Relaxed crystal structures

Sc2Pt6B (Fm-3m), relaxed in PBEsol:
{"group": "Fm-3m", "cell": {"a": 8.134}, "sites": [["Sc", "8c", 0.25, 0.25, 0.25], ["Pt", "24e", 0.2577, 0, 0], ["B", "4a", 0, 0, 0]]}

ScPt2Si (Cmcm), relaxed in PBEsol:
{"group": "Cmcm", "cell": {"a": 3.69, "b": 9.738, "c": 6.954}, "sites": [["Sc", "4c", 0, 0.0506, 0.25], ["Si", "4c", 0, 0.7685, 0.25], ["Pt", "8f", 0, 0.3613, 0.0484]]}

ScPt2Ge (Cmcm), relaxed in PBEsol:
{"group": "Cmcm", "cell": {"a": 3.642, "b": 10.124, "c": 7.086}, "sites": [["Sc", "4c", 0, 0.0415, 0.25], ["Ge", "4c", 0, 0.761, 0.25], ["Pt", "8f", 0, 0.3687, 0.0498]]}

ScPt3B (P4mm), relaxed in PBEsol:
{"group": "P4mm", "cell": {"a": 3.842, "c": 4.995}, "sites": [["Sc", "1b", 0.5, 0.5, 0], ["Pt", "2c", 0.5, 0, 0.5452], ["Pt", "1a", 0, 0, 0.1461], ["B", "1a", 0, 0, 0.744]]}

ScPt3B (Pma2), relaxed in r2SCAN:
{"group": "Pma2", "cell": {"a": 5.444, "b": 5.505, "c": 4.955}, "sites": [["Sc", "2c", 0.25, 0.7088, 0], ["Pt", "2a", 0, 0, 0.5724], ["Pt", "2b", 0, 0.5, 0.5147], ["Pt", "2c", 0.25, 0.2131, 0.1384], ["B", "2c", 0.25, 0.2728, 0.7362]]}

ScPt3B (Cmm2), relaxed in PBEsol:
{"group": "Cmm2", "cell": {"a": 7.543, "b": 7.867, "c": 4.887}, "sites": [["Sc", "4e", 0, 0.2172, 0], ["Pt", "2a", 0, 0, 0.488], ["Pt", "2b", 0, 0.5, 0.5995], ["Pt", "4c", 0.25, 0.25, 0.5323], ["Pt", "4d", 0.2896, 0, 0.1349], ["B", "4d", 0.229, 0, 0.7319]]}

ScPt3B (P4/nmm), relaxed in r2SCAN:
{"group": "P4/nmm", "origin": 1, "cell": {"a": 5.486, "c": 4.987}, "sites": [["Sc", "2a", 0, 0, 0], ["Pt", "4e", 0.25, 0.25, 0.5], ["Pt", "2c", 0, 0.5, 0.1077], ["B", "2c", 0, 0.5, 0.71]]}

ScPt3B (Cmm2), relaxed in r2SCAN:
{"group": "Cmm2", "cell": {"a": 7.599, "b": 7.88, "c": 4.944}, "sites": [["Sc", "4e", 0, 0.2196, 0], ["Pt", "2a", 0, 0, 0.4972], ["Pt", "2b", 0, 0.5, 0.5907], ["Pt", "4c", 0.25, 0.25, 0.5356], ["Pt", "4d", 0.2834, 0, 0.1353], ["B", "4d", 0.2321, 0, 0.7338]]}
